Relaxed structures: YTaN2

In YTaN2, one Y atom in 8 was replaced by La, Gd or Lu. All runs used one cell of 32 atoms, in which the atoms and the lattice relaxed.

YTaN2 (P63/mmc), relaxed in PBEsol:
{"group": "P6_3/mmc", "cell": {"a": 3.152, "c": 10.99}, "sites": [["N", "4f", "1/3", "2/3", 0.1339], ["Ta", "2d", "1/3", "2/3", 0.75], ["Y", "2a", 0, 0, 0]]}

La substituting for Y in YTaN2 (P63/mmc), 1 in 8, relaxed in PBEsol:
{"group": "P-3m1", "cell": {"a": 6.325, "c": 11.077}, "sites": [["La", "1a", 0, 0, 0], ["N", "2d", "1/3", "2/3", 0.1349], ["N", "2d", "1/3", "2/3", 0.3664], ["N", "6i", 0.1663, 0.3325, 0.632], ["N", "6i", 0.1724, 0.3448, 0.8604], ["Ta", "2d", "1/3", "2/3", 0.7467], ["Ta", "6i", 0.1672, 0.3343, 0.2517], ["Y", "1b", 0, 0, 0.5], ["Y", "3e", 0, 0.5, 0], ["Y", "3f", 0, 0.5, 0.5]]}

La substituting for Y in YTaN2 (P63/mmc), 1 in 8, relaxed in r2SCAN:
{"group": "P-3m1", "cell": {"a": 6.366, "c": 11.155}, "sites": [["La", "1a", 0, 0, 0], ["N", "2d", "1/3", "2/3", 0.134], ["N", "2d", "1/3", "2/3", 0.3672], ["N", "6i", 0.1664, 0.3328, 0.6312], ["N", "6i", 0.1728, 0.3456, 0.8612], ["Ta", "2d", "1/3", "2/3", 0.7471], ["Ta", "6i", 0.1673, 0.3345, 0.2517], ["Y", "1b", 0, 0, 0.5], ["Y", "3e", 0, 0.5, 0], ["Y", "3f", 0, 0.5, 0.5]]}

Gd substituting for Y in YTaN2 (P63/mmc), 1 in 8, spin-polarized, relaxed in PBEsol:
{"group": "P-3m1", "cell": {"a": 6.308, "c": 11.007}, "sites": [["Gd", "1a", 0, 0, 0], ["N", "2d", "1/3", "2/3", 0.1341], ["N", "2d", "1/3", "2/3", 0.3661], ["N", "6i", 0.1666, 0.3331, 0.6335], ["N", "6i", 0.1679, 0.3359, 0.8649], ["Ta", "2d", "1/3", "2/3", 0.7494], ["Ta", "6i", 0.1667, 0.3335, 0.2503], ["Y", "1b", 0, 0, 0.5], ["Y", "3e", 0, 0.5, 0], ["Y", "3f", 0, 0.5, 0.5]]}

Gd substituting for Y in YTaN2 (P63/mmc), 1 in 8, spin-polarized, relaxed in r2SCAN:
{"group": "P-3m1", "cell": {"a": 6.347, "c": 11.088}, "sites": [["Gd", "1a", 0, 0, 0], ["N", "2d", "1/3", "2/3", 0.1333], ["N", "2d", "1/3", "2/3", 0.3669], ["N", "6i", 0.1666, 0.3332, 0.6327], ["N", "6i", 0.1681, 0.3362, 0.8655], ["Ta", "2d", "1/3", "2/3", 0.7494], ["Ta", "6i", 0.1668, 0.3335, 0.2503], ["Y", "1b", 0, 0, 0.5], ["Y", "3e", 0, 0.5, 0], ["Y", "3f", 0, 0.5, 0.5]]}

Lu substituting for Y in YTaN2 (P63/mmc), 1 in 8, relaxed in PBEsol:
{"group": "P-3m1", "cell": {"a": 6.297, "c": 10.967}, "sites": [["Lu", "1a", 0, 0, 0], ["N", "2d", "1/3", "2/3", 0.1336], ["N", "2d", "1/3", "2/3", 0.366], ["N", "6i", 0.1643, 0.3286, 0.868], ["N", "6i", 0.1668, 0.3337, 0.6345], ["Ta", "2d", "1/3", "2/3", 0.7509], ["Ta", "6i", 0.1665, 0.333, 0.2495], ["Y", "1b", 0, 0, 0.5], ["Y", "3e", 0, 0.5, 0], ["Y", "3f", 0, 0.5, 0.5]]}

Lu substituting for Y in YTaN2 (P63/mmc), 1 in 8, relaxed in r2SCAN:
{"group": "P-3m1", "cell": {"a": 6.334, "c": 11.046}, "sites": [["Lu", "1a", 0, 0, 0], ["N", "2d", "1/3", "2/3", 0.1329], ["N", "2d", "1/3", "2/3", 0.3667], ["N", "6i", 0.1642, 0.3283, 0.8688], ["N", "6i", 0.1668, 0.3335, 0.6338], ["Ta", "2d", "1/3", "2/3", 0.7509], ["Ta", "6i", 0.1665, 0.3329, 0.2494], ["Y", "1b", 0, 0, 0.5], ["Y", "3e", 0, 0.5, 0], ["Y", "3f", 0, 0.5, 0.5]]}
